Relaxed structures from a DFT study of O at the Σ9 (114)[1-10] symmetric tilt grain boundary in bcc W

They can include metastable forms and reference structures, such as a clean host or a free molecule. Learned potentials proposed many of the starting structures, and made any amorphous part.

A periodic cell (OW136), relaxed in r2SCAN with the first 16 atoms held:
137
Lattice="8.9633 0 0 0 9.507 0 0 0 26.0919" pbc="T T T"
W 3.361 2.418 0.053
W 7.843 2.418 0.053
W 1.12 7.172 0.053
W 5.602 7.172 0.053
W 1.12 4.507 0.353
W 5.602 4.507 0.353
W 3.361 9.26 0.353
W 7.843 9.26 0.353
W 1.12 1.887 1.449
W 5.602 1.887 1.449
W 3.361 6.64 1.449
W 7.843 6.64 1.449
W 1.12 1.801 24.786
W 5.602 1.801 24.786
W 3.361 6.554 24.786
W 7.843 6.554 24.786
W 3.36 4.039 2.113
W 7.841 4.039 2.112
W 1.121 8.792 2.113
W 5.601 8.793 2.113
W 3.361 1.344 2.856
W 7.841 1.342 2.856
W 1.119 6.096 2.858
W 5.601 6.097 2.858
W 1.12 3.474 3.598
W 5.601 3.475 3.597
W 3.361 8.228 3.598
W 7.842 8.227 3.596
W 1.12 0.811 4.358
W 5.602 0.811 4.359
W 3.359 5.566 4.358
W 7.842 5.564 4.358
W 3.359 2.934 5.084
W 7.841 2.934 5.081
W 1.119 7.686 5.085
W 5.602 7.688 5.083
W 3.362 0.292 5.832
W 7.843 0.292 5.831
W 1.118 5.045 5.835
W 5.598 5.048 5.833
W 1.12 2.402 6.58
W 5.6 2.406 6.582
W 3.358 7.157 6.585
W 7.84 7.161 6.579
W 3.356 4.515 7.328
W 7.841 4.509 7.325
W 1.12 9.259 7.327
W 5.6 9.265 7.332
W 3.364 1.875 8.063
W 7.837 1.873 8.056
W 1.12 6.631 8.068
W 5.596 6.637 8.06
W 1.118 3.989 8.805
W 5.597 4.005 8.8
W 3.361 8.75 8.807
W 7.842 8.755 8.81
W 7.825 6.118 9.534
W 1.119 1.315 9.553
W 5.607 1.332 9.569
W 3.353 6.086 9.582
W 3.359 3.461 10.325
W 7.812 3.47 10.297
W 1.115 8.21 10.347
W 5.602 8.222 10.344
W 3.39 0.74 11.004
W 7.84 0.759 11.03
W 1.106 5.509 11.017
W 5.593 5.527 11.006
W 1.22 2.763 11.711
W 5.564 2.937 11.72
W 3.359 7.677 11.73
W 7.836 7.668 11.74
O 8.701 4.17 12.049
W 3.39 2.321 13.109
W 7.853 2.419 13.076
W 1.129 7.111 13.105
W 5.586 7.104 13.103
W 5.653 0.272 13.42
W 3.351 4.995 13.412
W 1.104 0.257 13.466
W 7.786 5.102 13.693
W 1.15 2.872 14.535
W 5.612 2.892 14.498
W 3.357 7.646 14.5
W 7.839 7.667 14.515
W 7.846 0.76 15.146
W 3.37 0.729 15.191
W 1.128 5.498 15.189
W 5.575 5.507 15.207
W 3.369 3.427 15.926
W 7.847 3.44 15.929
W 1.121 8.19 15.926
W 5.601 8.192 15.923
W 1.122 1.298 16.667
W 5.611 1.303 16.663
W 3.354 6.055 16.673
W 7.839 6.065 16.698
W 1.123 3.954 17.436
W 5.599 3.953 17.433
W 3.362 8.71 17.428
W 7.844 8.71 17.432
W 3.365 1.829 18.155
W 7.845 1.827 18.153
W 1.123 6.584 18.158
W 5.597 6.585 18.16
W 3.36 4.465 18.908
W 7.843 4.469 18.907
W 1.121 9.222 18.903
W 5.603 9.221 18.901
W 1.12 2.352 19.658
W 5.603 2.352 19.659
W 3.361 7.107 19.66
W 7.843 7.112 19.665
W 3.361 0.241 20.403
W 7.842 0.243 20.405
W 1.12 4.996 20.404
W 5.602 4.994 20.404
W 3.361 2.87 21.137
W 7.844 2.87 21.139
W 1.12 7.625 21.138
W 5.602 7.625 21.138
W 1.121 0.747 21.875
W 5.602 0.747 21.875
W 3.362 5.501 21.876
W 7.843 5.501 21.877
W 1.12 3.407 22.643
W 5.602 3.407 22.644
W 3.361 8.161 22.644
W 7.843 8.162 22.645
W 3.361 1.27 23.404
W 7.843 1.27 23.405
W 1.12 6.024 23.404
W 5.602 6.024 23.402
W 3.361 3.978 24.076
W 7.843 3.979 24.076
W 1.121 8.732 24.077
W 5.602 8.732 24.077

A periodic cell (OW136), relaxed in r2SCAN with the first 16 atoms held:
137
Lattice="8.9633 0 0 0 9.507 0 0 0 26.0919" pbc="T T T"
W 3.361 2.418 0.053
W 7.843 2.418 0.053
W 1.12 7.172 0.053
W 5.602 7.172 0.053
W 1.12 4.507 0.353
W 5.602 4.507 0.353
W 3.361 9.26 0.353
W 7.843 9.26 0.353
W 1.12 1.887 1.449
W 5.602 1.887 1.449
W 3.361 6.64 1.449
W 7.843 6.64 1.449
W 1.12 1.801 24.786
W 5.602 1.801 24.786
W 3.361 6.554 24.786
W 7.843 6.554 24.786
W 3.36 4.044 2.112
W 7.842 4.044 2.115
W 1.121 8.796 2.115
W 5.6 8.796 2.114
W 7.842 1.349 2.856
W 3.361 1.351 2.858
W 1.119 6.104 2.861
W 5.601 6.105 2.862
W 1.119 3.483 3.599
W 5.601 3.484 3.598
W 3.36 8.237 3.597
W 7.842 8.237 3.599
W 1.119 0.823 4.36
W 5.602 0.823 4.361
W 3.361 5.577 4.359
W 7.842 5.577 4.359
W 3.361 2.948 5.086
W 7.843 2.949 5.086
W 1.118 7.701 5.088
W 5.603 7.701 5.087
W 3.361 0.308 5.832
W 7.842 0.312 5.832
W 1.12 5.064 5.838
W 5.602 5.064 5.838
W 1.119 2.421 6.583
W 5.604 2.422 6.584
W 3.361 7.177 6.584
W 7.842 7.183 6.582
W 3.359 4.531 7.324
W 7.842 4.538 7.33
W 1.118 9.285 7.337
W 5.604 9.286 7.339
W 3.363 1.9 8.065
W 7.844 1.899 8.07
W 1.121 6.655 8.074
W 5.596 6.655 8.072
W 1.121 4.021 8.806
W 5.596 4.021 8.807
W 3.362 8.777 8.803
W 7.844 8.777 8.813
W 1.122 1.356 9.567
W 5.607 1.361 9.572
W 3.352 6.12 9.564
W 7.837 6.131 9.557
W 3.368 3.492 10.322
W 7.845 3.487 10.31
W 1.118 8.259 10.342
W 5.599 8.26 10.341
W 3.371 0.77 10.995
W 1.131 5.54 11.025
W 5.57 5.555 11.01
W 7.835 0.824 11.056
W 1.157 2.912 11.697
W 5.603 2.944 11.733
W 3.358 7.708 11.728
W 7.841 7.746 11.748
W 7.787 5.13 12.546
W 3.388 2.315 13.081
W 7.851 2.424 13.12
W 1.14 7.091 13.114
W 5.584 7.098 13.118
W 3.361 4.975 13.342
W 1.099 0.229 13.436
W 5.678 0.254 13.377
O 8.683 4.156 14.177
W 1.214 2.755 14.518
W 5.568 2.882 14.508
W 3.366 7.622 14.493
W 7.841 7.575 14.511
W 7.851 0.697 15.148
W 3.386 0.695 15.181
W 1.102 5.469 15.2
W 5.595 5.474 15.202
W 3.365 3.396 15.922
W 7.816 3.428 15.931
W 1.121 8.14 15.917
W 5.608 8.154 15.918
W 3.359 6.02 16.648
W 1.123 1.258 16.664
W 5.613 1.268 16.657
W 7.825 6.051 16.72
W 1.123 3.924 17.43
W 5.601 3.933 17.436
W 3.364 8.681 17.419
W 7.843 8.686 17.425
W 3.367 1.802 18.154
W 7.842 1.801 18.157
W 1.124 6.559 18.162
W 5.597 6.565 18.169
W 3.358 4.445 18.902
W 7.843 4.437 18.906
W 1.124 9.194 18.905
W 5.602 9.199 18.902
W 1.121 2.33 19.655
W 5.601 2.332 19.655
W 3.361 7.085 19.653
W 7.843 7.09 19.663
W 3.362 0.222 20.399
W 7.845 0.221 20.4
W 1.12 4.976 20.402
W 5.6 4.976 20.405
W 3.361 2.854 21.136
W 7.844 2.853 21.14
W 1.123 7.608 21.137
W 5.602 7.611 21.139
W 1.122 0.733 21.875
W 5.604 0.733 21.873
W 3.361 5.487 21.874
W 7.844 5.487 21.874
W 1.121 3.396 22.641
W 5.602 3.397 22.641
W 3.362 8.15 22.64
W 7.844 8.151 22.644
W 3.362 1.261 23.402
W 7.842 1.262 23.4
W 1.121 6.014 23.405
W 5.602 6.016 23.406
W 3.362 3.973 24.074
W 7.842 3.973 24.075
W 1.121 8.728 24.076
W 5.603 8.728 24.076

A periodic cell (OW136), relaxed in r2SCAN with the first 16 atoms held:
137
Lattice="8.9633 0 0 0 9.507 0 0 0 26.0919" pbc="T T T"
W 3.361 2.418 0.053
W 7.843 2.418 0.053
W 1.12 7.172 0.053
W 5.602 7.172 0.053
W 1.12 4.507 0.353
W 5.602 4.507 0.353
W 3.361 9.26 0.353
W 7.843 9.26 0.353
W 1.12 1.887 1.449
W 5.602 1.887 1.449
W 3.361 6.64 1.449
W 7.843 6.64 1.449
W 1.12 1.801 24.786
W 5.602 1.801 24.786
W 3.361 6.554 24.786
W 7.843 6.554 24.786
W 3.362 4.038 2.114
W 7.843 4.041 2.112
W 1.119 8.793 2.116
W 5.602 8.794 2.116
W 3.36 1.345 2.86
W 7.842 1.345 2.863
W 1.121 6.097 2.856
W 5.6 6.097 2.857
W 1.12 3.475 3.601
W 5.601 3.475 3.602
W 3.36 8.23 3.601
W 7.842 8.23 3.601
W 1.119 0.814 4.361
W 5.602 0.814 4.361
W 3.36 5.567 4.36
W 7.842 5.568 4.361
W 3.361 2.936 5.087
W 7.842 2.937 5.085
W 1.12 7.691 5.088
W 5.6 7.691 5.088
W 3.361 0.297 5.84
W 7.842 0.296 5.839
W 1.12 5.051 5.834
W 5.603 5.05 5.835
W 1.117 2.406 6.591
W 5.604 2.407 6.593
W 3.361 7.16 6.585
W 7.842 7.165 6.586
W 3.36 4.515 7.33
W 7.84 4.517 7.336
W 1.12 9.273 7.333
W 5.601 9.273 7.334
W 3.363 1.884 8.073
W 7.844 1.887 8.071
W 1.117 6.638 8.065
W 5.6 6.64 8.069
W 1.126 4.003 8.804
W 5.596 4.004 8.811
W 3.361 8.754 8.811
W 7.842 8.756 8.809
W 1.133 1.344 9.594
W 5.59 1.343 9.593
W 3.362 6.091 9.572
W 7.835 6.081 9.553
W 3.358 3.48 10.342
W 7.839 3.478 10.341
W 1.112 8.214 10.318
W 5.606 8.228 10.332
W 3.35 0.77 10.993
W 7.859 0.787 11.017
W 1.117 5.514 10.997
W 5.595 5.526 11.02
W 1.128 2.979 11.739
W 5.583 2.96 11.743
W 3.358 7.632 11.709
W 7.84 7.656 11.716
W 0.815 0.188 13.146
W 6.162 0.221 13.127
O 2.894 0.255 13.144
W 3.357 2.335 13.118
W 7.836 2.39 13.119
W 1.092 7.037 13.082
W 5.596 7.111 13.088
W 3.368 5.025 13.428
W 7.828 5.066 13.432
W 1.122 2.922 14.515
W 5.587 2.891 14.51
W 3.355 7.624 14.479
W 7.84 7.634 14.505
W 3.353 0.748 15.242
W 7.859 0.755 15.216
W 1.12 5.481 15.195
W 5.597 5.485 15.17
W 3.361 3.424 15.92
W 7.838 3.427 15.928
W 1.116 8.173 15.911
W 5.602 8.189 15.896
W 3.363 6.052 16.646
W 1.132 1.291 16.654
W 5.592 1.288 16.659
W 7.837 6.038 16.67
W 1.125 3.951 17.432
W 5.597 3.95 17.425
W 3.361 8.697 17.422
W 7.842 8.697 17.43
W 5.6 6.58 18.146
W 3.362 1.827 18.168
W 7.845 1.829 18.165
W 1.119 6.577 18.152
W 3.361 4.462 18.904
W 7.841 4.463 18.902
W 1.12 9.213 18.898
W 5.601 9.214 18.898
W 5.604 2.347 19.65
W 1.117 2.346 19.651
W 3.361 7.099 19.651
W 7.841 7.102 19.65
W 3.361 0.236 20.401
W 7.841 0.235 20.403
W 1.119 4.991 20.398
W 5.603 4.99 20.397
W 3.361 2.868 21.138
W 7.842 2.867 21.139
W 1.12 7.62 21.134
W 5.601 7.619 21.134
W 1.119 0.743 21.872
W 5.602 0.742 21.873
W 3.361 5.498 21.872
W 7.843 5.497 21.873
W 1.121 3.404 22.64
W 5.601 3.404 22.64
W 3.361 8.158 22.639
W 7.842 8.157 22.639
W 3.36 1.266 23.406
W 7.842 1.268 23.403
W 1.121 6.022 23.401
W 5.601 6.022 23.399
W 3.362 3.978 24.077
W 7.844 3.979 24.077
W 1.12 8.729 24.073
W 5.603 8.729 24.074

A periodic cell (OW136), relaxed in r2SCAN with the first 16 atoms held:
137
Lattice="8.9633 0 0 0 9.507 0 0 0 26.0919" pbc="T T T"
W 3.361 2.418 0.053
W 7.843 2.418 0.053
W 1.12 7.172 0.053
W 5.602 7.172 0.053
W 1.12 4.507 0.353
W 5.602 4.507 0.353
W 3.361 9.26 0.353
W 7.843 9.26 0.353
W 1.12 1.887 1.449
W 5.602 1.887 1.449
W 3.361 6.64 1.449
W 7.843 6.64 1.449
W 1.12 1.801 24.786
W 5.602 1.801 24.786
W 3.361 6.554 24.786
W 7.843 6.554 24.786
W 3.361 4.041 2.113
W 7.842 4.041 2.114
W 1.119 8.793 2.113
W 5.601 8.795 2.112
W 3.359 1.346 2.857
W 7.842 1.345 2.855
W 1.118 6.099 2.858
W 5.602 6.1 2.86
W 1.119 3.478 3.598
W 5.601 3.478 3.599
W 3.359 8.23 3.598
W 7.841 8.231 3.6
W 1.119 0.816 4.357
W 5.6 0.816 4.359
W 3.361 5.569 4.358
W 7.841 5.57 4.357
W 3.36 2.94 5.084
W 7.843 2.94 5.085
W 1.117 7.691 5.084
W 5.6 7.692 5.083
W 3.359 0.298 5.833
W 7.84 0.299 5.831
W 1.12 5.054 5.836
W 5.601 5.054 5.834
W 1.118 2.412 6.58
W 5.602 2.414 6.584
W 3.362 7.165 6.587
W 7.839 7.164 6.59
W 3.36 4.523 7.327
W 7.841 4.526 7.327
W 1.115 9.271 7.326
W 5.603 9.275 7.335
W 3.364 1.886 8.058
W 7.841 1.888 8.063
W 1.115 6.64 8.066
W 5.599 6.643 8.066
W 1.123 4 8.81
W 5.598 4.011 8.805
W 3.356 8.761 8.806
W 7.841 8.756 8.806
W 1.13 1.33 9.55
W 5.598 1.334 9.561
W 3.346 6.106 9.575
W 7.841 6.092 9.593
W 3.379 3.481 10.315
W 7.834 3.453 10.285
W 1.115 8.231 10.333
W 5.597 8.242 10.337
W 3.361 0.777 11.012
W 7.86 0.783 11.015
W 1.139 5.543 10.987
W 5.577 5.551 11.022
W 1.186 2.904 11.687
W 5.612 2.931 11.724
W 3.342 7.717 11.73
W 7.846 7.721 11.741
W 7.853 2.314 13.105
W 3.384 2.36 13.094
O 0.131 3.963 13.127
W 7.282 5.006 13.12
W 1.121 7.1 13.113
W 5.591 7.191 13.103
W 1.113 0.238 13.359
W 5.603 0.325 13.442
W 3.44 5.025 13.407
W 1.181 2.868 14.532
W 5.62 2.893 14.509
W 7.851 7.638 14.509
W 3.348 7.655 14.497
W 3.363 0.735 15.182
W 7.861 0.727 15.181
W 1.14 5.499 15.224
W 5.588 5.511 15.195
W 3.38 3.417 15.933
W 1.12 8.169 15.927
W 5.606 8.181 15.923
W 7.843 3.409 15.957
W 1.132 1.272 16.677
W 5.604 1.279 16.668
W 3.352 6.044 16.659
W 7.844 6.032 16.663
W 1.127 3.937 17.43
W 5.604 3.943 17.437
W 3.362 8.695 17.427
W 7.844 8.693 17.432
W 3.367 1.817 18.161
W 7.847 1.817 18.155
W 1.119 6.571 18.166
W 5.605 6.575 18.164
W 3.363 4.458 18.904
W 7.846 4.457 18.909
W 1.121 9.208 18.91
W 5.606 9.212 18.902
W 1.122 2.342 19.658
W 5.604 2.344 19.656
W 3.365 7.098 19.654
W 7.841 7.094 19.654
W 3.363 0.232 20.401
W 7.842 0.231 20.403
W 1.123 4.986 20.404
W 5.603 4.986 20.407
W 3.363 2.863 21.138
W 7.846 2.862 21.138
W 1.121 7.617 21.139
W 5.601 7.617 21.141
W 1.123 0.741 21.876
W 5.603 0.74 21.876
W 3.363 5.493 21.876
W 7.844 5.495 21.877
W 1.122 3.402 22.642
W 5.603 3.402 22.64
W 3.361 8.155 22.642
W 7.844 8.155 22.643
W 3.361 1.267 23.403
W 7.843 1.266 23.403
W 1.12 6.018 23.406
W 5.602 6.02 23.405
W 3.363 3.976 24.075
W 7.844 3.976 24.076
W 1.121 8.731 24.078
W 5.603 8.732 24.077

A periodic cell (OW136), relaxed in r2SCAN with the first 16 atoms held:
137
Lattice="8.9633 0 0 0 9.507 0 0 0 26.0919" pbc="T T T"
W 3.361 2.418 0.053
W 7.843 2.418 0.053
W 1.12 7.172 0.053
W 5.602 7.172 0.053
W 1.12 4.507 0.353
W 5.602 4.507 0.353
W 3.361 9.26 0.353
W 7.843 9.26 0.353
W 1.12 1.887 1.449
W 5.602 1.887 1.449
W 3.361 6.64 1.449
W 7.843 6.64 1.449
W 1.12 1.801 24.786
W 5.602 1.801 24.786
W 3.361 6.554 24.786
W 7.843 6.554 24.786
W 3.357 4.042 2.11
W 7.84 4.042 2.111
W 1.117 8.793 2.111
W 5.599 8.794 2.11
W 3.356 1.345 2.853
W 7.838 1.345 2.854
W 1.116 6.099 2.857
W 5.598 6.099 2.856
W 1.114 3.479 3.593
W 5.596 3.48 3.593
W 3.356 8.231 3.592
W 7.837 8.23 3.594
W 1.113 0.817 4.353
W 5.594 0.818 4.353
W 3.354 5.569 4.356
W 7.836 5.569 4.358
W 3.353 2.942 5.079
W 7.835 2.942 5.079
W 1.111 7.691 5.078
W 5.595 7.691 5.077
W 3.35 0.298 5.821
W 7.833 0.301 5.823
W 1.112 5.053 5.832
W 5.594 5.054 5.832
W 1.109 2.416 6.572
W 5.589 2.419 6.569
W 3.353 7.16 6.574
W 7.833 7.164 6.583
W 3.353 4.518 7.328
W 7.832 4.522 7.332
W 1.101 9.269 7.315
W 5.594 9.272 7.309
W 3.34 1.889 8.048
W 7.829 1.893 8.051
W 1.108 6.637 8.061
W 5.594 6.639 8.065
W 1.109 4.013 8.806
W 5.592 4.013 8.814
W 3.341 8.745 8.767
W 7.831 8.76 8.797
W 5.608 1.349 9.494
W 1.072 1.353 9.537
W 3.345 6.091 9.57
W 7.835 6.101 9.582
W 3.358 3.49 10.325
W 7.835 3.492 10.341
W 1.099 8.229 10.325
W 5.585 8.217 10.309
W 3.259 0.739 10.891
W 7.835 0.782 10.989
W 1.109 5.526 11.019
W 5.6 5.526 11.029
W 1.138 2.93 11.729
W 5.644 2.916 11.736
W 3.334 7.663 11.71
W 7.829 7.715 11.731
O 4.656 1.08 12.259
W 7.879 2.35 13.104
W 1.116 7.093 13.1
W 5.59 7.117 13.106
W 3.357 2.327 13.158
W 1.148 0.248 13.431
W 3.39 4.98 13.405
W 7.848 5.003 13.417
W 5.711 0.215 13.688
W 1.133 2.892 14.514
W 5.658 2.931 14.55
W 3.364 7.642 14.496
W 7.864 7.624 14.513
W 7.883 0.733 15.205
W 1.14 5.483 15.181
W 5.615 5.495 15.181
W 3.361 0.728 15.251
W 3.382 3.43 15.932
W 7.871 3.426 15.941
W 1.136 8.169 15.93
W 5.62 8.162 15.958
W 1.139 1.289 16.688
W 5.624 1.294 16.697
W 3.376 6.04 16.67
W 7.86 6.039 16.673
W 1.137 3.947 17.435
W 5.617 3.945 17.444
W 3.372 8.691 17.447
W 7.864 8.694 17.443
W 3.374 1.822 18.173
W 7.86 1.82 18.17
W 1.136 6.572 18.16
W 5.614 6.57 18.166
W 3.373 4.458 18.909
W 7.857 4.459 18.911
W 1.133 9.21 18.916
W 5.614 9.21 18.919
W 1.131 2.347 19.666
W 5.614 2.348 19.67
W 3.37 7.095 19.666
W 7.853 7.096 19.664
W 3.371 0.234 20.411
W 7.852 0.234 20.41
W 1.129 4.987 20.41
W 5.612 4.988 20.412
W 3.37 2.866 21.146
W 7.851 2.865 21.145
W 1.128 7.618 21.143
W 5.61 7.617 21.144
W 1.127 0.742 21.88
W 5.61 0.741 21.883
W 3.368 5.496 21.879
W 7.85 5.495 21.879
W 1.125 3.404 22.647
W 5.607 3.404 22.648
W 3.367 8.156 22.648
W 7.848 8.156 22.647
W 3.365 1.267 23.407
W 7.846 1.268 23.406
W 1.124 6.02 23.408
W 5.605 6.019 23.409
W 3.365 3.977 24.081
W 7.847 3.978 24.08
W 1.124 8.731 24.078
W 5.606 8.731 24.079

A periodic cell (OW136), relaxed in r2SCAN with the first 16 atoms held:
137
Lattice="8.9633 0 0 0 9.507 0 0 0 26.0919" pbc="T T T"
W 3.361 2.418 0.053
W 7.843 2.418 0.053
W 1.12 7.172 0.053
W 5.602 7.172 0.053
W 1.12 4.507 0.353
W 5.602 4.507 0.353
W 3.361 9.26 0.353
W 7.843 9.26 0.353
W 1.12 1.887 1.449
W 5.602 1.887 1.449
W 3.361 6.64 1.449
W 7.843 6.64 1.449
W 1.12 1.801 24.786
W 5.602 1.801 24.786
W 3.361 6.554 24.786
W 7.843 6.554 24.786
W 3.363 4.042 2.109
W 7.844 4.042 2.11
W 1.122 8.796 2.111
W 5.603 8.797 2.11
W 3.362 1.349 2.858
W 7.845 1.35 2.858
W 1.122 6.099 2.851
W 5.604 6.102 2.853
W 1.124 3.481 3.595
W 5.605 3.482 3.592
W 3.365 8.235 3.594
W 7.846 8.235 3.592
W 1.125 0.82 4.352
W 5.607 0.822 4.354
W 3.365 5.574 4.355
W 7.848 5.574 4.355
W 3.365 2.944 5.078
W 7.851 2.946 5.078
W 1.126 7.7 5.079
W 5.608 7.7 5.078
W 3.368 0.307 5.829
W 7.85 0.307 5.83
W 1.129 5.061 5.823
W 5.608 5.058 5.825
W 1.13 2.423 6.575
W 5.61 2.422 6.575
W 3.369 7.171 6.575
W 7.851 7.171 6.573
W 3.37 4.529 7.326
W 7.853 4.528 7.329
W 1.13 9.284 7.316
W 5.612 9.281 7.315
W 3.374 1.896 8.06
W 7.853 1.898 8.055
W 1.128 6.648 8.053
W 5.615 6.65 8.058
W 1.131 4.016 8.797
W 5.614 4.021 8.796
W 3.381 8.766 8.794
W 7.85 8.768 8.792
W 5.616 1.363 9.543
W 1.139 1.368 9.564
W 3.377 6.103 9.551
W 7.851 6.107 9.559
W 3.385 3.503 10.325
W 7.858 3.504 10.331
W 1.136 8.213 10.277
W 5.615 8.241 10.321
W 3.409 0.783 11.009
W 7.829 0.786 10.959
W 5.62 5.532 11.004
W 1.128 5.561 11.009
W 1.16 3.02 11.716
W 5.605 2.951 11.71
W 3.394 7.665 11.715
W 7.839 7.705 11.733
W 1.279 0.214 12.538
W 7.82 2.347 13.071
W 3.393 2.352 13.117
W 1.113 7.123 13.093
W 5.604 7.086 13.091
W 5.613 0.23 13.44
W 3.336 4.999 13.45
W 7.874 4.97 13.397
O 0.154 1.058 13.924
W 1.155 2.806 14.525
W 5.612 2.866 14.502
W 3.342 7.646 14.495
W 7.831 7.611 14.512
W 3.345 0.722 15.218
W 1.117 5.463 15.163
W 5.592 5.474 15.176
W 7.764 0.691 15.312
W 3.356 3.413 15.928
W 7.836 3.41 15.937
W 1.105 8.167 15.934
W 5.583 8.15 15.925
W 5.561 1.274 16.69
W 3.353 6.03 16.657
W 7.833 6.022 16.661
W 1.134 1.27 16.768
W 1.113 3.937 17.421
W 5.591 3.935 17.427
W 3.352 8.681 17.44
W 7.824 8.67 17.466
W 3.353 1.814 18.179
W 7.825 1.812 18.185
W 1.112 6.561 18.158
W 5.593 6.558 18.158
W 7.836 4.447 18.909
W 3.353 4.451 18.907
W 1.113 9.194 18.928
W 5.586 9.196 18.916
W 1.11 2.343 19.677
W 5.592 2.339 19.668
W 3.353 7.087 19.659
W 7.835 7.083 19.665
W 3.353 0.226 20.416
W 7.833 0.224 20.417
W 1.113 4.978 20.403
W 5.595 4.979 20.403
W 3.357 2.861 21.146
W 7.835 2.862 21.146
W 1.115 7.606 21.147
W 5.594 7.608 21.144
W 1.114 0.737 21.883
W 5.597 0.736 21.881
W 3.357 5.489 21.878
W 7.838 5.489 21.879
W 5.598 3.4 22.647
W 3.357 8.152 22.646
W 7.838 8.151 22.647
W 1.116 3.401 22.651
W 3.358 1.262 23.411
W 7.838 1.262 23.411
W 1.118 6.018 23.401
W 5.598 6.017 23.404
W 3.359 3.977 24.08
W 7.84 3.977 24.081
W 1.118 8.727 24.08
W 5.6 8.728 24.079

A periodic cell (OW135), relaxed in r2SCAN with the first 16 atoms held:
136
Lattice="8.9633 0 0 0 9.507 0 0 0 26.0919" pbc="T T T"
W 3.361 2.418 0.053
W 7.843 2.418 0.053
W 1.12 7.172 0.053
W 5.602 7.172 0.053
W 1.12 4.507 0.353
W 5.602 4.507 0.353
W 3.361 9.26 0.353
W 7.843 9.26 0.353
W 1.12 1.887 1.449
W 5.602 1.887 1.449
W 3.361 6.64 1.449
W 7.843 6.64 1.449
W 1.12 1.801 24.786
W 5.602 1.801 24.786
W 3.361 6.554 24.786
W 7.843 6.554 24.786
W 3.361 4.039 2.13
W 7.843 4.04 2.128
W 1.121 8.793 2.129
W 5.603 8.793 2.129
W 3.361 1.348 2.875
W 7.843 1.348 2.874
W 1.122 6.102 2.873
W 5.6 6.102 2.875
W 1.121 3.478 3.619
W 5.603 3.477 3.618
W 3.362 8.234 3.62
W 7.843 8.231 3.617
W 1.122 0.818 4.383
W 5.602 0.817 4.385
W 3.363 5.572 4.382
W 7.845 5.571 4.38
W 3.363 2.939 5.118
W 7.843 2.938 5.112
W 1.123 7.696 5.114
W 5.602 7.696 5.113
W 3.365 0.303 5.871
W 7.845 0.302 5.865
W 1.121 5.054 5.866
W 5.605 5.056 5.866
W 1.124 2.412 6.622
W 5.605 2.412 6.623
W 3.363 7.172 6.621
W 7.845 7.169 6.616
W 3.365 4.524 7.37
W 7.847 4.519 7.365
W 1.124 9.281 7.374
W 5.6 9.283 7.383
W 3.364 1.889 8.13
W 7.845 1.89 8.113
W 1.124 6.644 8.104
W 5.603 6.647 8.102
W 5.604 4.003 8.848
W 7.845 8.76 8.838
W 1.127 4.002 8.852
W 3.36 8.781 8.873
W 1.139 1.345 9.633
W 5.584 1.347 9.646
W 3.365 6.11 9.608
W 7.843 6.092 9.596
W 3.386 3.494 10.388
W 7.857 3.476 10.381
W 1.129 8.234 10.368
W 5.599 8.245 10.384
W 1.131 5.501 11.044
W 5.6 5.517 11.049
W 7.843 0.766 11.057
W 3.374 0.876 11.219
W 7.842 7.659 11.737
W 1.215 2.942 11.775
W 5.565 2.95 11.792
W 3.364 7.72 11.762
W 0.763 0.153 13.128
O 2.278 1.498 13.117
W 7.861 2.371 13.102
W 1.151 7.041 13.105
W 5.579 7.072 13.102
W 3.401 4.945 13.166
W 5.588 0.313 13.377
W 7.837 5.054 13.463
W 5.544 2.844 14.427
W 1.217 2.881 14.462
W 7.844 7.629 14.482
W 3.353 7.652 14.483
W 3.37 0.796 14.975
W 7.83 0.742 15.146
W 5.591 5.468 15.142
W 1.125 5.459 15.16
W 3.376 3.437 15.855
W 7.846 3.416 15.871
W 1.125 8.192 15.877
W 5.587 8.184 15.867
W 1.129 1.29 16.61
W 5.578 1.286 16.602
W 3.36 6.048 16.632
W 7.836 6.037 16.628
W 1.121 3.943 17.38
W 5.597 3.938 17.377
W 3.354 8.715 17.37
W 7.84 8.696 17.396
W 3.356 1.82 18.096
W 7.842 1.824 18.111
W 1.121 6.576 18.118
W 5.597 6.577 18.119
W 3.36 4.458 18.863
W 7.842 4.458 18.865
W 1.118 9.216 18.861
W 5.596 9.219 18.854
W 1.117 2.345 19.618
W 5.601 2.346 19.618
W 3.359 7.101 19.62
W 7.839 7.101 19.622
W 3.36 0.234 20.367
W 7.84 0.235 20.371
W 1.116 4.987 20.368
W 5.601 4.988 20.367
W 3.36 2.863 21.102
W 7.839 2.863 21.107
W 1.117 7.618 21.108
W 5.6 7.619 21.108
W 1.119 0.742 21.849
W 5.6 0.741 21.849
W 3.361 5.497 21.851
W 7.841 5.495 21.851
W 1.118 3.402 22.621
W 5.601 3.401 22.621
W 3.359 8.157 22.619
W 7.841 8.155 22.619
W 3.36 1.268 23.386
W 7.842 1.267 23.389
W 1.12 6.022 23.386
W 5.599 6.022 23.385
W 3.361 3.974 24.059
W 7.843 3.974 24.06
W 1.121 8.728 24.061
W 5.601 8.728 24.06
